Relaxed crystal structures

Y3Mg2NbN6 (C2/m), relaxed in r2SCAN:
{"group": "C2/m", "cell": {"a": 5.72, "b": 9.894, "c": 5.662, "beta": 109.68}, "sites": [["Nb", "2b", 0, 0.5, 0], ["Mg", "4g", 0, 0.1656, 0], ["Y", "2c", 0, 0, 0.5], ["Y", "4h", 0, 0.6688, 0.5], ["N", "4i", 0.2658, 0, 0.2317], ["N", "8j", 0.2342, 0.3436, 0.2333]]}

Lu3MgZrN5 (Cm), relaxed in r2SCAN:
{"group": "Cm", "cell": {"a": 10.411, "b": 4.632, "c": 7.349, "beta": 134.64}, "sites": [["Mg", "2a", 0, 0, 0], ["Zr", "2a", 0.3949, 0, 0.1884], ["Lu", "2a", 0.791, 0, 0.3898], ["Lu", "2a", 0.198, 0, 0.5959], ["Lu", "2a", 0.5944, 0, 0.7961], ["N", "2a", 0.4908, 0, -0.0024], ["N", "2a", 0.8924, 0, 0.1916], ["N", "2a", 0.302, 0, 0.3952], ["N", "2a", 0.679, 0, 0.5692], ["N", "2a", 0.1068, 0, 0.8075]]}

CeMgScN3 (Imm2), relaxed in r2SCAN:
{"group": "Imm2", "cell": {"a": 3.378, "b": 4.521, "c": 10.202}, "sites": [["Mg", "2a", 0, 0, 0], ["Sc", "2a", 0, 0, 0.3586], ["Ce", "2a", 0, 0, 0.6815], ["N", "2b", 0, 0.5, 0.0143], ["N", "2b", 0, 0.5, 0.3531], ["N", "2b", 0, 0.5, 0.7108]]}

Lu3MgZrN5 (Cm), relaxed in r2SCAN:
{"group": "Cm", "cell": {"a": 10.93, "b": 3.303, "c": 8.074, "beta": 119.97}, "sites": [["Mg", "2a", 0, 0, 0], ["Zr", "2a", 0.2079, 0, 0.8034], ["Lu", "2a", 0.4055, 0, 0.6032], ["Lu", "2a", 0.5996, 0, 0.3877], ["Lu", "2a", 0.7983, 0, 0.1932], ["N", "2a", 0.2015, 0, 0.2961], ["N", "2a", 0.3965, 0, 0.0891], ["N", "2a", 0.6124, 0, 0.8878], ["N", "2a", 0.8015, 0, 0.7029], ["N", "2a", 0.0067, 0, 0.5041]]}

Lu3MgZrN5 (P3m1), relaxed in r2SCAN:
{"group": "P3m1", "cell": {"a": 3.326, "c": 13.642}, "sites": [["N", "1a", 0, 0, 0], ["Zr", "1b", "1/3", "2/3", 0.069], ["N", "1c", "2/3", "1/3", 0.1724], ["Lu", "1a", 0, 0, 0.2744], ["N", "1b", "1/3", "2/3", 0.3721], ["Lu", "1c", "2/3", "1/3", 0.4758], ["N", "1a", 0, 0, 0.5733], ["Lu", "1b", "1/3", "2/3", 0.6772], ["N", "1c", "2/3", "1/3", 0.7746], ["Mg", "1a", 0, 0, 0.8503]]}
